Relaxed crystal structures

BaLaNiRuO6 (R3), relaxed in r2SCAN:
{"group": "R3", "cell": {"a": 5.634, "c": 13.64}, "sites": [["Ba", "3a", 0, 0, 0.75], ["La", "3a", 0, 0, 0.2492], ["Ni", "3a", 0, 0, -0.001], ["Ru", "3a", 0, 0, 0.499], ["O", "9b", 0.4295, 0.9905, 0.2486], ["O", "9b", 0.5338, 0.0081, 0.7507]]}

Ba4ScCrRu2O12 (P4/mmm), relaxed in r2SCAN:
{"group": "P4/mmm", "cell": {"a": 5.69, "c": 8.046}, "sites": [["Ba", "4i", 0, 0.5, 0.2474], ["Cr", "1a", 0, 0, 0], ["Sc", "1d", 0.5, 0.5, 0.5], ["Ru", "1c", 0.5, 0.5, 0], ["Ru", "1b", 0, 0, 0.5], ["O", "4j", 0.2518, 0.2518, 0], ["O", "4k", 0.2418, 0.2418, 0.5], ["O", "2g", 0, 0, 0.251], ["O", "2h", 0.5, 0.5, 0.2414]]}

Ba8MgCr2TiRu4O24 (P4/mmm), relaxed in r2SCAN:
{"group": "P4/mmm", "cell": {"a": 7.99, "c": 7.983}, "sites": [["Ba", "8r", 0.2466, 0.2466, 0.2498], ["Mg", "1b", 0, 0, 0.5], ["Ti", "1d", 0.5, 0.5, 0.5], ["Cr", "2f", 0, 0.5, 0], ["Ru", "2e", 0, 0.5, 0.5], ["Ru", "1a", 0, 0, 0], ["Ru", "1c", 0.5, 0.5, 0], ["O", "4l", 0.2498, 0, 0], ["O", "4n", 0.2525, 0.5, 0], ["O", "4m", 0.2598, 0, 0.5], ["O", "4o", 0.2522, 0.5, 0.5], ["O", "2g", 0, 0, 0.2417], ["O", "2h", 0.5, 0.5, 0.2507], ["O", "4i", 0, 0.5, 0.251]]}

KBa3CrTiRu2O12 (Cmme), relaxed in r2SCAN:
{"group": "Cmme", "cell": {"a": 11.202, "b": 11.208, "c": 7.914}, "sites": [["K", "4g", 0, 0.25, 0.2473], ["Ba", "4g", 0, 0.25, 0.754], ["Ba", "8l", 0.25, 0, 0.2469], ["Ru", "4d", 0, 0, 0.5], ["Ru", "4e", 0.25, 0.25, 0], ["Cr", "4c", 0, 0, 0], ["Ti", "4f", 0.25, 0.25, 0.5], ["O", "16o", 0.1265, 0.1249, -0.0015], ["O", "16o", 0.1257, 0.1242, 0.5014], ["O", "8m", 0, -0.0015, 0.252], ["O", "8n", 0.2515, 0.25, 0.2517]]}

K2Ba6Cr2ZrTiRu4O24 (C2/m), relaxed in r2SCAN:
{"group": "C2/m", "cell": {"a": 11.263, "b": 11.289, "c": 8.011, "beta": 89.87}, "sites": [["K", "4i", 0.7519, 0, 0.2449], ["Ba", "4i", 0.752, 0, 0.7574], ["Ba", "8j", -0.0003, 0.2477, 0.2443], ["Ru", "4f", 0.25, 0.25, 0.5], ["Ru", "2a", 0, 0, 0], ["Ru", "2b", 0, 0.5, 0], ["Cr", "4e", 0.25, 0.25, 0], ["Ti", "2c", 0, 0, 0.5], ["Zr", "2d", 0, 0.5, 0.5], ["O", "8j", 0.1232, 0.1247, 0.0014], ["O", "8j", 0.3766, 0.1253, 0.0018], ["O", "8j", 0.124, 0.1255, 0.4985], ["O", "8j", 0.372, 0.13, 0.4983], ["O", "8j", 0.2497, 0.2478, 0.2541], ["O", "4i", 0.0017, 0, 0.2505], ["O", "4i", 0.4982, 0, 0.243]]}

RbBa3CrTiRu2O12 (Cmme), relaxed in r2SCAN:
{"group": "Cmme", "cell": {"a": 11.243, "b": 11.241, "c": 7.94}, "sites": [["Rb", "4g", 0, 0.25, 0.2476], ["Ba", "4g", 0, 0.25, 0.7538], ["Ba", "8l", 0.25, 0, 0.247], ["Ru", "4d", 0, 0, 0.5], ["Ru", "4e", 0.25, 0.25, 0], ["Cr", "4c", 0, 0, 0], ["Ti", "4f", 0.25, 0.25, 0.5], ["O", "16o", 0.1273, 0.1243, -0.0031], ["O", "16o", 0.1263, 0.1235, 0.5025], ["O", "8m", 0, -0.0029, 0.2523], ["O", "8n", 0.2527, 0.25, 0.2518]]}

K2Ba4Sr2Cr2ZrTiRu4O24 (C2/m), relaxed in r2SCAN:
{"group": "C2/m", "cell": {"a": 11.182, "b": 11.228, "c": 7.977, "beta": 89.85}, "sites": [["K", "4i", 0.752, 0, 0.2455], ["Sr", "4i", 0.7526, 0, 0.762], ["Ba", "8j", -0.0004, 0.2477, 0.2444], ["Ru", "4f", 0.25, 0.25, 0.5], ["Ru", "2a", 0, 0, 0], ["Ru", "2b", 0, 0.5, 0], ["Cr", "4e", 0.25, 0.25, 0], ["Ti", "2c", 0, 0, 0.5], ["Zr", "2d", 0, 0.5, 0.5], ["O", "8j", 0.1248, 0.1235, 0.0026], ["O", "8j", 0.3751, 0.1242, 0.0015], ["O", "8j", 0.1248, 0.1246, 0.4987], ["O", "8j", 0.371, 0.1291, 0.5], ["O", "8j", 0.2502, 0.2425, 0.2534], ["O", "4i", 0.0057, 0, 0.2503], ["O", "4i", 0.4925, 0, 0.2431]]}

KBa2SrCrTiRu2O12 (Cmme), relaxed in r2SCAN:
{"group": "Cmme", "cell": {"a": 11.104, "b": 11.129, "c": 7.911}, "sites": [["K", "4g", 0, 0.25, 0.2472], ["Sr", "4g", 0, 0.25, 0.7567], ["Ba", "8l", 0.25, 0, 0.2466], ["Ru", "4d", 0, 0, 0.5], ["Ru", "4e", 0.25, 0.25, 0], ["Cr", "4c", 0, 0, 0], ["Ti", "4f", 0.25, 0.25, 0.5], ["O", "16o", 0.1248, 0.1261, -0.0026], ["O", "16o", 0.1247, 0.1253, 0.5012], ["O", "8m", 0, -0.0067, 0.253], ["O", "8n", 0.2555, 0.25, 0.2513]]}

KBa2SrCrTiRu2O12 (Cmme), relaxed in r2SCAN+U:
{"group": "Cmme", "cell": {"a": 11.14, "b": 11.166, "c": 7.893}, "sites": [["K", "4g", 0, 0.25, 0.247], ["Sr", "4g", 0, 0.25, 0.757], ["Ba", "8l", 0.25, 0, 0.2464], ["Ru", "4d", 0, 0, 0.5], ["Ru", "4e", 0.25, 0.25, 0], ["Cr", "4c", 0, 0, 0], ["Ti", "4f", 0.25, 0.25, 0.5], ["O", "16o", 0.1254, 0.1266, -0.0033], ["O", "16o", 0.1248, 0.1252, 0.5018], ["O", "8m", 0, -0.0058, 0.2529], ["O", "8n", 0.2551, 0.25, 0.2518]]}

KNaBa2CrRu2TaO12 (Cmme), relaxed in r2SCAN:
{"group": "Cmme", "cell": {"a": 11.094, "b": 11.185, "c": 7.922}, "sites": [["K", "4g", 0, 0.25, 0.2428], ["Na", "4g", 0, 0.25, 0.7863], ["Ba", "8l", 0.25, 0, 0.2422], ["Ru", "4d", 0, 0, 0.5], ["Ru", "4e", 0.25, 0.25, 0], ["Cr", "4c", 0, 0, 0], ["Ta", "4f", 0.25, 0.25, 0.5], ["O", "16o", 0.1257, 0.1252, -0.0005], ["O", "16o", 0.126, 0.1236, 0.4977], ["O", "8m", 0, -0.0039, 0.2533], ["O", "8n", 0.2538, 0.25, 0.2506]]}

KBa2SrCrTiRu2O12 (R3m), relaxed in r2SCAN:
{"group": "R3m", "cell": {"a": 5.66, "c": 27.953}, "sites": [["Ba", "3a", 0, 0, 0.1286], ["Ba", "3a", 0, 0, 0.8742], ["K", "3a", 0, 0, 0.2876], ["Sr", "3a", 0, 0, 0.7122], ["Ti", "3a", 0, 0, -0.0005], ["Cr", "3a", 0, 0, 0.4994], ["Ru", "3a", 0, 0, 0.4107], ["Ru", "3a", 0, 0, 0.5903], ["O", "9b", 0.489, 0.511, 0.1221], ["O", "9b", 0.516, 0.484, 0.8769], ["O", "9b", 0.4997, 0.5003, 0.2954], ["O", "9b", 0.4973, 0.5027, 0.7077]]}

KBa2SrCrTiRu2O12 (P21/m), relaxed in r2SCAN:
{"group": "P2_1/m", "cell": {"a": 9.806, "b": 5.659, "c": 9.88, "beta": 109.31}, "sites": [["K", "2e", 0.5373, 0.25, 0.8626], ["Sr", "2e", 0.9618, 0.25, 0.1352], ["Ba", "2e", 0.3796, 0.25, 0.3812], ["Ba", "2e", 0.125, 0.25, 0.6183], ["Ti", "2e", 0.2555, 0.25, 0.0004], ["Cr", "2e", 0.7533, 0.25, 0.5017], ["Ru", "2e", 0.6607, 0.25, 0.2305], ["Ru", "2e", 0.8399, 0.25, 0.7693], ["O", "2e", 0.8605, 0.25, 0.3661], ["O", "2e", 0.6423, 0.25, 0.6305], ["O", "2e", 0.0438, 0.25, 0.8826], ["O", "2e", 0.4538, 0.25, 0.1198], ["O", "4f", 0.1262, 0.9826, 0.3656], ["O", "4f", 0.3673, 0.9767, 0.6301], ["O", "4f", 0.2857, -0.0007, 0.8796], ["O", "4f", 0.1992, 0.0042, 0.1165]]}
